Relaxed point defects in Al3In2Cu5O10 (P-1)

Each is one defect in a periodic cell, named by the atoms that it adds and removes. Nearby atoms may have rearranged, and its site needn't be the most stable one. Unless it was free, the lattice is the bulk crystal's, which may come from another functional.

One Cu vacancy (Al15Cu24In10O50, charge -1), loosely relaxed in r2SCAN:
99
Lattice="7.0551 -6.0314 -5.6955 7.923 7.5427 0.0001 3.4955 -9.0542 5.6963" pbc="T T T"
Al 7.081 -6.032 -5.662
O 8.642 -6.033 -4.692
O 6.329 -4.507 -4.692
O 8.706 -2.806 -4.687
O 11.355 -1.688 -4.697
O 14.254 -0.016 -4.704
Cu 11.691 -7.604 -2.873
Cu 6.251 -4.405 -2.852
Cu 11.648 -4.384 -2.853
Cu 8.989 -0.027 -2.867
Cu 14.233 -0.044 -2.865
Cu 8.66 -9.206 -2.845
Cu 14.091 -3.007 -2.85
Cu 8.798 -2.934 -2.84
Cu 6.049 -1.604 -2.845
Cu 11.329 -1.596 -2.841
Cu 11.273 1.532 -2.833
O 8.892 -11.882 -1.002
O 11.53 -10.73 -1.004
O 8.639 -9.059 -1.002
O 13.926 -9.063 -1
O 11.619 -7.563 -1.037
O 6.31 -7.548 -1.026
O 8.617 -6.031 -0.961
O 13.92 -6.032 -0.986
O 6.246 -4.337 -1.008
O 11.564 -4.323 -1.008
O 3.6 -3.173 -0.989
O 8.913 -3.185 -1.007
O 14.182 -3.194 -0.998
O 6.014 -1.51 -0.998
O 11.288 -1.502 -0.988
O 3.696 -0.005 -1.012
O 8.967 -0.012 -1.02
O 6.004 1.503 -0.996
O 11.275 1.515 -0.989
O 8.9 3.187 -1.019
In 10.516 -5.972 -0.114
Al 10.553 -12.079 0.003
Al 13.191 -10.555 -0.008
Al 7.914 -10.536 -0.003
In 10.551 -9.107 0.014
In 15.839 -9.109 0.008
Al 7.933 -7.503 -0.035
Al 13.192 -7.541 -0.001
In 5.281 -5.972 -0.011
In 15.844 -5.972 -0.002
Al 7.935 -4.575 -0.031
Al 13.193 -4.538 0.01
Al 5.275 -3.003 -0.014
Al 10.563 -3.001 0.002
In 7.922 -1.583 0.023
In 13.208 -1.561 0.022
Al 5.285 -0.004 -0.008
Al 10.561 0.002 0.003
In 7.923 1.564 -0.016
Al 5.275 2.994 -0.004
Al 10.556 3.013 -0.004
Al 7.918 4.534 -0.015
In 2.621 -1.55 0.081
In 2.623 1.541 0.072
O 9.565 -10.74 0.999
O 7.207 -9.042 0.989
O 12.483 -9.05 0.984
O 9.528 -7.544 1.02
O 14.784 -7.536 1.02
O 7.16 -6.038 1.02
O 12.441 -6.032 0.969
O 4.289 -4.344 0.995
O 9.597 -4.333 0.996
O 14.851 -4.344 1.006
O 6.939 -3.216 0.991
O 12.219 -3.191 1.007
O 4.587 -1.515 0.988
O 9.848 -1.501 0.998
O 6.885 0.001 1.02
O 12.151 0.011 1.027
O 4.583 1.51 1
O 9.836 1.507 0.991
O 6.938 3.191 0.992
O 9.562 4.316 1.001
Cu 7.212 -9.058 2.838
Cu 12.408 -5.95 2.822
Cu 4.381 -4.519 2.844
Cu 9.671 -4.531 2.837
Cu 6.914 -3.138 2.844
Cu 9.862 -1.522 2.844
Cu 9.793 1.603 2.841
Cu 7.011 -12.052 2.858
Cu 4.214 -7.502 2.872
Cu 9.505 -7.529 2.857
Cu 7.121 -5.968 2.863
Cu 12.181 -3.125 2.858
Cu 6.867 0.025 2.865
O 4.206 -7.52 4.71
O 7.104 -5.885 4.716
O 9.746 -4.72 4.687
O 12.13 -3.048 4.698
O 9.835 -1.513 4.687

One Al vacancy (Al14Cu25In10O50, charge -3), relaxed in r2SCAN:
99
Lattice="7.0551 -6.0314 -5.6955 7.923 7.5427 0.0001 3.4955 -9.0542 5.6963" pbc="T T T"
O 8.677 -5.949 -4.683
O 8.634 -2.812 -4.691
O 14.308 0.058 -4.705
O 11.085 -1.538 -4.602
Cu 8.717 -9.143 -2.853
Cu 11.642 -7.591 -2.874
Cu 8.648 -5.966 -2.853
Cu 6.294 -4.442 -2.862
Cu 8.767 -2.988 -2.857
Cu 8.936 0.042 -2.851
Cu 14.292 0.008 -2.878
Cu 11.556 -4.556 -2.818
Cu 14.21 -2.968 -2.814
Cu 6.02 -1.633 -2.845
Cu 11.184 -1.528 -2.813
Cu 11.275 1.481 -2.845
Cu 11.464 4.502 -2.845
O 3.699 -0.022 -1.058
O 6.123 1.148 -1.107
O 8.857 -11.919 -1.001
O 11.408 -10.687 -0.994
O 8.602 -9.059 -1.002
O 13.886 -9.014 -1.005
O 6.308 -7.559 -1.031
O 11.581 -7.531 -1.032
O 8.631 -6.032 -1.009
O 13.9 -6.036 -0.971
O 6.275 -4.384 -1.008
O 11.553 -4.322 -0.981
O 3.651 -3.213 -1.007
O 8.896 -3.19 -1.01
O 14.165 -3.21 -0.974
O 6.011 -1.611 -1.001
O 11.262 -1.503 -0.967
O 8.957 0.042 -1.001
O 11.292 1.497 -0.993
O 8.984 3.212 -1.007
O 8.756 6.099 -0.983
Al 10.543 -12.091 -0.005
Al 7.895 -10.578 -0.003
Al 13.126 -10.516 -0.008
In 15.847 -9.368 0.008
In 10.501 -9.092 0.021
Al 13.199 -7.564 0.004
Al 7.898 -7.543 -0.019
In 15.834 -6.057 -0.012
In 5.271 -5.992 -0.014
In 10.562 -5.968 -0.03
Al 7.922 -4.539 -0.002
Al 13.2 -4.549 0.02
Al 5.295 -3.044 -0.014
Al 10.548 -2.995 0
In 13.175 -1.576 0.002
In 2.703 -1.505 0.044
In 7.911 -1.538 -0.018
Al 5.301 -0.029 0.004
Al 10.52 0.032 0.018
In 2.806 1.676 0.002
In 7.77 1.685 -0.008
Al 10.567 3.013 -0.001
Al 8 4.585 -0.008
O 9.812 -13.568 0.988
O 9.516 -10.743 0.999
O 7.176 -9.058 0.972
O 12.378 -8.984 0.99
O 14.8 -7.601 1.009
O 9.474 -7.508 0.992
O 7.194 -6.044 0.966
O 12.469 -6.032 0.998
O 4.319 -4.383 0.994
O 14.852 -4.382 1.003
O 9.58 -4.35 0.972
O 6.963 -3.222 0.992
O 12.213 -3.197 1.017
O 1.78 -3.14 0.995
O 4.62 -1.606 0.984
O 9.829 -1.513 0.997
O 12.141 -0.002 1.028
O 9.826 1.528 0.989
O 6.911 -0.028 1.056
O 4.456 1.136 1.121
O 7.248 3.34 1.112
Cu 7.193 -9.095 2.814
Cu 9.514 -7.656 2.828
Cu 7.026 -5.904 2.804
Cu 12.467 -5.937 2.849
Cu 4.353 -4.523 2.849
Cu 9.797 -4.47 2.811
Cu 6.897 -3.104 2.848
Cu 9.831 -1.56 2.846
Cu 9.768 1.602 2.836
Cu 4.214 -7.513 2.878
Cu 12.222 -3.079 2.869
Cu 6.869 -0.012 2.882
O 6.801 -5.731 4.572
O 10.036 -4.558 4.586
O 4.224 -7.525 4.713
O 9.824 -1.566 4.684
Al 3.528 -9.037 5.684

One In vacancy (Al15Cu25In9O50, charge -3), loosely relaxed in r2SCAN:
99
Lattice="7.0551 -6.0314 -5.6955 7.923 7.5427 0.0001 3.4955 -9.0542 5.6963" pbc="T T T"
O 8.694 -5.993 -4.675
O 6.352 -4.521 -4.691
O 8.691 -2.815 -4.694
O 11.296 -1.746 -4.658
O 14.39 0.027 -4.674
Cu 11.624 -7.55 -2.858
Cu 6.31 -4.431 -2.853
Cu 11.575 -4.421 -2.863
Cu 8.8 -2.995 -2.857
Cu 11.318 -1.579 -2.86
Cu 8.976 -0.013 -2.857
Cu 14.276 -0.009 -2.88
Cu 11.462 4.491 -2.858
Cu 8.672 -9.165 -2.843
Cu 8.644 -6.009 -2.835
Cu 14.082 -3.014 -2.843
Cu 6.041 -1.607 -2.846
Cu 11.245 1.528 -2.822
O 8.872 -11.947 -0.982
O 11.504 -10.765 -1.009
O 8.622 -9.081 -0.992
O 13.789 -9.038 -1.037
O 6.318 -7.554 -1.021
O 11.561 -7.527 -1.015
O 8.631 -6.038 -0.985
O 13.89 -6.039 -1
O 6.268 -4.345 -0.998
O 11.528 -4.339 -1.008
O 3.639 -3.191 -0.999
O 8.892 -3.189 -1.004
O 14.173 -3.214 -0.996
O 6.011 -1.511 -0.994
O 11.281 -1.499 -0.999
O 3.687 -0.007 -1.02
O 8.959 0.008 -1.009
O 5.994 1.494 -0.997
O 11.281 1.508 -0.97
O 8.943 3.204 -0.999
Al 10.551 -12.109 0
Al 7.913 -10.62 -0.001
Al 13.313 -10.465 0.004
In 10.566 -9.136 -0.015
Al 7.915 -7.568 -0.006
Al 13.25 -7.609 -0.008
In 15.838 -6.191 -0.006
In 5.278 -5.978 -0.016
In 10.557 -5.978 0.013
Al 13.214 -4.577 0.007
Al 7.921 -4.537 0.005
Al 5.279 -2.997 -0.004
Al 10.559 -3.006 -0.018
In 2.626 -1.562 0.029
In 7.918 -1.556 0.024
In 13.195 -1.584 -0.006
Al 5.279 0.032 -0.002
Al 10.553 0.008 0.006
In 2.666 1.617 0.007
In 7.898 1.622 -0.035
Al 10.551 3.015 0.012
Al 5.283 3.192 0.003
Al 7.801 4.632 -0.014
Al 7.885 7.494 0.003
O 9.554 -10.747 1
O 7.185 -9.076 0.987
O 12.432 -9.05 1.006
O 9.494 -7.561 1.014
O 7.192 -6.04 0.986
O 12.438 -6.008 0.995
O 14.868 -4.397 0.988
O 4.311 -4.35 0.999
O 9.565 -4.336 0.998
O 6.939 -3.198 0.999
O 12.214 -3.201 0.989
O 4.577 -1.508 0.987
O 9.847 -1.514 0.974
O 6.886 0.018 1.015
O 12.159 -0.003 1.022
O 4.574 1.503 0.991
O 9.829 1.502 1.004
O 6.945 3.214 1.02
O 9.613 4.331 1.01
O 14.693 -7.503 1.083
Cu 7.19 -9.088 2.834
Cu 7.164 -5.926 2.836
Cu 12.448 -5.928 2.846
Cu 12.193 -3.112 2.842
Cu 9.877 -1.532 2.824
Cu 4.222 -7.532 2.876
Cu 9.48 -7.536 2.862
Cu 4.388 -4.54 2.85
Cu 9.669 -4.508 2.863
Cu 6.891 -3.104 2.863
Cu 6.849 0.023 2.859
Cu 9.784 1.561 2.861
O 9.83 -4.788 4.647
O 9.927 -1.485 4.612
O 4.26 -7.538 4.716
O 7.13 -5.84 4.671
O 12.188 -3.024 4.68

One interstitial O atom (Al15Cu25In10O51, charge -2), relaxed in r2SCAN:
101
Lattice="7.0551 -6.0314 -5.6955 7.923 7.5427 0.0001 3.4955 -9.0542 5.6963" pbc="T T T"
O 8.641 -6.019 -4.672
O 8.7 -2.836 -4.709
O 11.361 -1.698 -4.699
O 14.264 -0.009 -4.702
Cu 11.617 -7.552 -2.852
Cu 6.294 -4.413 -2.866
Cu 14.146 -3.1 -2.916
Cu 9.021 -0.088 -2.886
Cu 14.265 -0.02 -2.868
Cu 8.706 -9.143 -2.816
Cu 8.644 -5.984 -2.833
Cu 11.508 -4.439 -2.819
Cu 8.813 -2.943 -2.841
Cu 6.021 -1.615 -2.841
Cu 11.249 -1.572 -2.838
Cu 11.256 1.528 -2.844
O 7.856 1.55 -2.627
O 13.944 -6.038 -1.064
O 8.896 -11.89 -1.036
O 11.506 -10.727 -1.007
O 8.645 -9.066 -0.987
O 13.945 -9.048 -1.029
O 6.318 -7.545 -1.032
O 11.592 -7.549 -1.01
O 8.646 -6.017 -0.997
O 11.523 -4.357 -0.985
O 6.265 -4.337 -1.016
O 3.651 -3.185 -0.995
O 8.897 -3.192 -0.987
O 14.182 -3.204 -1.046
O 6.001 -1.504 -0.989
O 11.318 -1.536 -0.976
O 9.064 -0.17 -1.004
O 3.64 -0.032 -1.009
O 5.772 1.521 -0.966
O 11.283 1.51 -0.993
O 9.013 3.354 -0.986
In 7.9 1.566 -0.498
Al 10.549 -12.075 -0.014
Al 7.912 -10.548 -0.026
Al 13.188 -10.549 -0.029
In 15.836 -9.124 0.015
Al 7.905 -7.539 -0.027
Al 13.207 -7.543 -0.031
In 5.27 -5.961 -0.028
In 15.835 -5.974 -0.034
Al 7.925 -4.535 -0.016
Al 13.208 -4.542 -0.035
Al 5.279 -2.99 -0.021
Al 10.564 -3.008 0
In 2.632 -1.581 0.011
In 13.2 -1.582 0.001
Al 0.003 -0.002 0
Al 5.257 0.018 0.012
Al 10.557 -0.008 0.024
In 2.635 1.571 -0.022
Al 5.276 2.987 0.037
Al 10.549 3.006 0.021
Al 7.938 4.52 0.013
In 10.562 -9.101 0.091
In 10.573 -5.988 0.076
In 7.923 -1.551 0.066
O 12.524 -9.087 0.929
O 12.542 -6.003 0.924
O 6.897 0.087 0.936
O 9.783 1.509 0.936
O 6.983 3.129 0.932
O 9.823 -13.572 0.982
O 9.554 -10.759 0.994
O 7.179 -9.06 0.967
O 9.44 -7.537 0.977
O 14.798 -7.537 0.997
O 7.174 -6.022 0.966
O 4.296 -4.342 1.001
O 9.569 -4.346 1.01
O 14.867 -4.341 0.964
O 6.927 -3.204 0.988
O 12.234 -3.208 0.994
O 4.572 -1.5 1.001
O 9.879 -1.546 1.029
O 12.161 0.014 1.018
O 4.494 1.503 1.052
O 9.601 4.373 1.054
Cu 7.219 -9.036 2.828
Cu 7.179 -5.987 2.835
Cu 12.515 -5.872 2.818
Cu 4.372 -4.515 2.846
Cu 14.882 -4.54 2.837
Cu 6.919 -3.139 2.832
Cu 6.911 0.101 2.782
Cu 9.717 1.602 2.789
Cu 4.213 -7.52 2.858
Cu 9.366 -7.514 2.855
Cu 9.656 -4.528 2.86
Cu 12.23 -3.174 2.859
Cu 9.884 -1.577 2.855
O 4.203 -7.542 4.699
O 7.082 -5.837 4.694
O 9.76 -4.709 4.705
O 12.137 -2.997 4.714
O 9.83 -1.524 4.689

One interstitial Al atom (Al16Cu25In10O50, charge +3), loosely relaxed in r2SCAN:
101
Lattice="7.0551 -6.0314 -5.6955 7.923 7.5427 0.0001 3.4955 -9.0542 5.6963" pbc="T T T"
Al 14.973 1.509 -5.69
O 8.644 -6.044 -4.679
O 6.333 -4.509 -4.674
O 8.732 -2.804 -4.672
O 11.318 -1.673 -4.68
O 14.248 0.004 -4.703
Cu 8.617 -9.108 -2.864
Cu 11.669 -7.567 -2.93
Cu 8.56 -6.061 -2.854
Cu 11.635 -4.379 -2.879
Cu 6.126 -1.544 -2.864
Cu 14.22 -0.031 -2.866
Cu 6.306 -4.428 -2.832
Cu 8.813 -2.999 -2.823
Cu 14.104 -2.983 -2.841
Cu 11.334 -1.603 -2.824
Cu 9.081 -0.277 -2.78
Cu 11.244 1.514 -2.83
Cu 11.444 4.526 -2.841
O 11.63 -7.541 -1.088
O 8.901 -11.861 -0.971
O 11.604 -10.808 -1.032
O 13.861 -9.092 -0.952
O 8.579 -9.001 -1.012
O 6.278 -7.548 -1.024
O 8.567 -6.073 -1.009
O 6.277 -4.347 -0.988
O 11.614 -4.272 -1.03
O 3.619 -3.212 -1.013
O 8.914 -3.211 -0.98
O 14.205 -3.147 -0.987
O 6.038 -1.509 -1.013
O 11.284 -1.503 -0.975
O 3.689 -0.012 -1.03
O 8.966 -0.034 -0.965
O 6 1.499 -0.973
O 11.254 1.5 -0.989
O 8.904 3.203 -0.966
O 13.874 -5.987 -0.941
In 10.516 -5.889 -0.37
In 10.52 -9.187 -0.339
Al 13.245 -7.54 -0.113
Al 10.56 -12.099 0.041
Al 13.227 -10.634 -0.045
Al 7.917 -10.532 0.022
In 15.836 -9.12 0.022
Al 7.859 -7.537 -0.029
In 5.266 -5.968 -0.027
In 15.846 -5.963 0.023
Al 7.911 -4.54 0.034
Al 13.234 -4.45 -0.039
Al 5.283 -3.009 -0.03
Al 10.558 -2.986 0.028
In 2.634 -1.581 -0.003
In 13.19 -1.546 0.045
Al 5.286 -0.018 -0.002
Al 10.566 0.002 0.041
In 2.64 1.542 0.01
In 7.926 1.56 0.037
Al 5.289 2.996 0.013
Al 10.566 2.999 0.03
Al 7.909 4.546 0.01
In 7.916 -1.583 0.079
O 4.571 -1.522 0.946
O 9.613 -10.671 0.972
O 7.239 -9.016 1.008
O 9.758 -7.533 1.042
O 14.735 -7.539 1.015
O 7.226 -6.071 1.007
O 9.622 -4.419 0.968
O 4.302 -4.347 0.99
O 14.835 -4.338 1.018
O 6.939 -3.224 1.03
O 12.229 -3.223 1.02
O 9.859 -1.527 1.027
O 6.867 0.004 1.049
O 4.558 1.509 0.988
O 9.84 1.51 1.023
O 6.927 3.205 1.007
O 9.572 4.348 1.001
O 12.291 -8.886 1.067
O 12.3 -6.174 1.058
O 12.162 0.019 1.051
Al 11.383 -7.526 1.898
Cu 7.183 -9.065 2.839
Cu 7.138 -5.968 2.843
Cu 4.442 -4.594 2.813
Cu 9.702 -4.595 2.824
Cu 4.21 -7.505 2.893
Cu 9.256 -7.513 2.909
Cu 12.528 -5.707 2.911
Cu 6.869 -3.157 2.875
Cu 12.181 -3.092 2.863
Cu 9.843 -1.515 2.861
Cu 6.842 0.073 2.889
Cu 9.789 1.605 2.872
O 4.209 -7.547 4.734
O 7.144 -5.892 4.689
O 9.745 -4.718 4.684
O 12.125 -3.023 4.699
O 9.798 -1.505 4.699

One interstitial In atom (Al15Cu25In11O50, charge +3), loosely relaxed in r2SCAN:
101
Lattice="7.0551 -6.0314 -5.6955 7.923 7.5427 0.0001 3.4955 -9.0542 5.6963" pbc="T T T"
O 8.644 -6.031 -4.682
O 6.333 -4.514 -4.695
O 8.725 -2.828 -4.687
O 11.349 -1.685 -4.7
O 14.254 0.007 -4.722
Cu 8.64 -9.133 -2.865
Cu 11.647 -7.565 -2.887
Cu 6.301 -4.428 -2.853
Cu 11.606 -4.426 -2.876
Cu 6.091 -1.577 -2.857
Cu 14.246 -0.027 -2.882
Cu 8.597 -6.026 -2.848
Cu 8.815 -3.062 -2.848
Cu 3.58 -2.976 -2.848
Cu 14.071 -2.983 -2.839
Cu 11.422 -1.67 -2.848
Cu 9.251 -0.525 -2.835
Cu 11.269 1.513 -2.838
O 8.904 -11.87 -0.988
O 11.562 -10.767 -1.022
O 13.897 -9.065 -0.985
O 8.605 -9.033 -1.015
O 6.301 -7.546 -1.04
O 11.615 -7.543 -1.036
O 8.599 -6.043 -1.006
O 13.9 -6.016 -0.967
O 6.266 -4.338 -1.009
O 11.569 -4.314 -1.024
O 3.618 -3.197 -1.016
O 8.907 -3.204 -1.002
O 14.186 -3.183 -0.999
O 6.018 -1.504 -1.014
O 11.283 -1.509 -1.011
O 3.68 -0.017 -1.041
O 8.952 -0.006 -1.017
O 6.004 1.505 -0.997
O 11.256 1.504 -1.004
O 8.899 3.189 -0.998
In 10.529 -9.139 -0.152
In 10.534 -5.94 -0.163
Al 10.555 -12.091 0.012
Al 13.2 -10.576 -0.029
Al 7.914 -10.54 -0.005
In 15.837 -9.108 -0.005
Al 7.888 -7.539 -0.03
Al 13.222 -7.541 -0.049
In 5.271 -5.968 -0.038
In 15.843 -5.966 -0.004
Al 7.907 -4.539 0.009
Al 13.21 -4.503 -0.023
Al 5.282 -3.007 -0.016
Al 10.557 -2.996 -0.003
In 2.632 -1.577 0.026
In 7.913 -1.585 0.04
In 13.197 -1.558 0.007
Al 5.273 -0.021 -0.005
Al 10.573 0.001 0.009
In 2.637 1.556 -0.015
Al 5.277 3.01 -0.002
Al 10.575 3.001 0.012
Al 7.907 4.555 -0.01
In 7.929 1.569 0.173
O 9.59 -10.707 0.993
O 7.205 -9.042 0.995
O 12.434 -9.036 1.016
O 9.547 -7.532 1.021
O 14.766 -7.54 1.023
O 7.191 -6.043 0.999
O 12.432 -6.04 1.022
O 9.59 -4.371 0.985
O 4.299 -4.347 0.987
O 14.853 -4.336 1.012
O 6.932 -3.211 1.01
O 12.213 -3.196 1.005
O 4.565 -1.518 0.97
O 9.85 -1.505 0.986
O 6.857 -0.014 1.04
O 12.165 0.009 1.02
O 4.563 1.507 0.973
O 9.863 1.506 1.013
O 6.917 3.222 1.008
O 9.561 4.33 0.988
In 11.423 -7.569 2.638
Cu 7.12 -9.123 2.825
Cu 7.071 -5.893 2.832
Cu 4.415 -4.555 2.824
Cu 9.676 -4.552 2.826
Cu 12.172 -3.025 2.843
Cu 9.84 -1.499 2.828
Cu 4.215 -7.524 2.864
Cu 9.008 -7.485 2.874
Cu 12.675 -5.508 2.865
Cu 6.877 -3.118 2.856
Cu 6.827 0.016 2.883
Cu 9.828 1.598 2.863
O 4.212 -7.547 4.705
O 7.124 -5.864 4.678
O 9.756 -4.72 4.67
O 12.14 -3.018 4.684
O 9.812 -1.506 4.667
Al 11.412 -1.505 5.69

One interstitial In atom (Al15Cu25In11O50, charge +1), relaxed in r2SCAN:
101
Lattice="7.0551 -6.0314 -5.6955 7.923 7.5427 0.0001 3.4955 -9.0542 5.6963" pbc="T T T"
O 8.642 -6.021 -4.68
O 6.334 -4.517 -4.702
O 8.715 -2.839 -4.698
O 11.367 -1.699 -4.705
O 14.26 0.003 -4.721
Cu 11.641 -7.557 -2.87
Cu 6.297 -4.418 -2.859
Cu 11.56 -4.438 -2.858
Cu 8.804 -3.063 -2.855
Cu 11.448 -1.682 -2.851
Cu 9.293 -0.548 -2.856
Cu 14.253 -0.034 -2.883
Cu 8.66 -9.146 -2.845
Cu 8.604 -6 -2.846
Cu 3.614 -2.959 -2.849
Cu 14.079 -3.005 -2.849
Cu 6.059 -1.588 -2.847
Cu 11.254 1.52 -2.838
O 8.899 -11.882 -0.999
O 11.535 -10.757 -1.02
O 8.611 -9.058 -1.008
O 13.93 -9.055 -1.012
O 6.302 -7.549 -1.043
O 11.612 -7.546 -1.023
O 8.604 -6.023 -1.01
O 13.933 -6.031 -1.001
O 6.261 -4.33 -1.014
O 11.547 -4.329 -1.014
O 3.635 -3.18 -1.006
O 8.902 -3.203 -1.005
O 14.18 -3.198 -1.007
O 6.011 -1.499 -1
O 11.298 -1.524 -1.008
O 8.993 -0.053 -0.991
O 3.662 -0.024 -1.033
O 5.937 1.511 -0.967
O 11.26 1.51 -0.997
O 8.939 3.238 -0.98
In 10.536 -9.125 -0.059
In 10.538 -5.96 -0.079
Al 10.55 -12.084 0.002
Al 13.192 -10.56 -0.037
Al 7.914 -10.547 -0.012
In 15.839 -9.118 -0.003
Al 7.888 -7.539 -0.039
Al 13.223 -7.544 -0.04
In 5.267 -5.964 -0.048
In 15.843 -5.973 -0.007
Al 7.909 -4.537 -0.002
Al 13.206 -4.526 -0.03
Al 5.282 -2.995 -0.013
Al 10.558 -3.006 -0.003
In 2.636 -1.571 0.038
In 7.922 -1.576 0.035
In 13.195 -1.567 0.003
Al 5.267 -0.002 0.001
Al 10.57 -0.007 0.017
In 2.632 1.565 -0.026
Al 5.275 2.999 0.003
Al 10.569 3.011 0.016
Al 7.925 4.548 -0.009
In 7.929 1.569 0.069
O 9.575 -10.728 0.998
O 7.181 -9.057 0.984
O 12.489 -9.093 0.964
O 9.462 -7.533 0.98
O 14.783 -7.545 1.018
O 7.166 -6.026 0.982
O 12.487 -5.994 0.968
O 9.576 -4.36 0.992
O 4.3 -4.343 0.99
O 14.869 -4.337 1.002
O 6.932 -3.202 0.997
O 12.218 -3.195 1.001
O 4.568 -1.507 0.986
O 9.865 -1.528 0.999
O 6.865 0.004 1.024
O 12.165 0.012 1.014
O 4.525 1.503 1
O 9.851 1.51 1.006
O 6.935 3.206 1.001
O 9.581 4.353 1.015
In 11.386 -7.555 2.748
Cu 7.09 -9.155 2.823
Cu 7.043 -5.869 2.823
Cu 12.754 -5.481 2.838
Cu 4.401 -4.547 2.83
Cu 9.663 -4.54 2.839
Cu 6.903 -3.106 2.841
Cu 12.189 -3.021 2.845
Cu 9.85 -1.527 2.837
Cu 4.216 -7.521 2.858
Cu 8.906 -7.483 2.863
Cu 6.866 0.024 2.86
Cu 9.804 1.601 2.851
O 4.207 -7.544 4.7
O 7.104 -5.85 4.676
O 9.765 -4.72 4.683
O 12.146 -3.003 4.694
O 9.821 -1.513 4.675
Al 3.494 -9.049 5.69

Cu in place of one Al atom (Al14Cu26In10O50, charge -2), loosely relaxed in r2SCAN:
100
Lattice="7.0551 -6.0314 -5.6955 7.923 7.5427 0.0001 3.4955 -9.0542 5.6963" pbc="T T T"
O 8.664 -5.987 -4.685
O 6.319 -4.516 -4.704
O 8.649 -2.819 -4.692
O 14.293 0.041 -4.708
O 11.138 -1.543 -4.623
Cu 8.71 -9.141 -2.855
Cu 11.63 -7.576 -2.877
Cu 6.297 -4.436 -2.859
Cu 8.782 -2.995 -2.854
Cu 8.949 0.017 -2.86
Cu 14.29 -0.003 -2.876
Cu 8.648 -5.983 -2.849
Cu 11.553 -4.533 -2.837
Cu 3.542 -3.036 -2.849
Cu 14.223 -2.982 -2.818
Cu 6.029 -1.619 -2.844
Cu 11.196 -1.52 -2.817
Cu 11.267 1.497 -2.84
O 6.116 1.214 -1.082
O 8.868 -11.904 -1
O 11.438 -10.7 -0.997
O 8.61 -9.054 -1.005
O 13.888 -9.015 -1.003
O 6.315 -7.556 -1.031
O 11.584 -7.528 -1.034
O 8.634 -6.033 -1.006
O 13.901 -6.028 -0.976
O 6.278 -4.372 -1.008
O 11.551 -4.326 -0.995
O 3.65 -3.214 -1.011
O 8.901 -3.193 -1.008
O 14.174 -3.204 -0.979
O 6.013 -1.59 -0.996
O 11.275 -1.507 -0.971
O 3.695 -0.02 -1.049
O 8.975 0.013 -1.007
O 11.292 1.497 -0.992
O 8.972 3.205 -1.007
O 8.72 6.08 -0.989
Al 10.537 -12.08 0.003
Al 7.901 -10.561 -0.002
Al 13.127 -10.514 -0.006
In 15.835 -9.231 0.01
In 10.51 -9.097 0.006
Al 7.904 -7.539 -0.016
Al 13.19 -7.548 0
In 5.28 -5.989 -0.018
In 10.558 -5.959 -0.026
In 15.831 -6.019 -0.011
Al 7.925 -4.542 -0.002
Al 13.196 -4.539 0.014
Al 5.294 -3.038 -0.011
Al 10.556 -2.999 -0.003
In 7.921 -1.558 -0.004
In 13.188 -1.573 0.006
In 2.686 -1.536 0.016
Al 5.301 -0.044 -0.002
Al 10.547 0.012 0.014
In 2.709 1.624 -0.015
In 7.868 1.619 -0.007
Cu 5.296 2.973 -0.002
Al 10.577 3.009 -0.002
Al 7.991 4.573 -0.008
O 9.528 -10.74 1
O 7.187 -9.051 0.977
O 12.395 -8.995 0.982
O 14.788 -7.564 1.013
O 9.487 -7.514 0.992
O 7.197 -6.039 0.973
O 12.467 -6.026 0.994
O 4.319 -4.375 0.995
O 14.852 -4.366 1.004
O 9.58 -4.344 0.981
O 1.754 -3.158 0.992
O 6.955 -3.219 0.996
O 12.215 -3.195 1.011
O 4.6 -1.578 0.979
O 9.839 -1.514 0.998
O 6.906 -0.028 1.048
O 12.155 0 1.028
O 9.849 1.516 0.99
O 4.483 1.244 1.066
O 7.209 3.288 1.082
Cu 7.204 -9.088 2.817
Cu 9.542 -7.674 2.825
Cu 7.022 -5.903 2.81
Cu 12.46 -5.934 2.845
Cu 4.37 -4.527 2.847
Cu 9.775 -4.465 2.822
Cu 6.893 -3.108 2.849
Cu 9.839 -1.552 2.843
Cu 9.782 1.604 2.839
Cu 4.213 -7.509 2.874
Cu 12.203 -3.092 2.863
Cu 6.864 -0.003 2.879
O 6.857 -5.764 4.605
O 9.96 -4.583 4.623
O 4.207 -7.531 4.713
O 9.82 -1.539 4.684
Al 3.511 -9.042 5.689
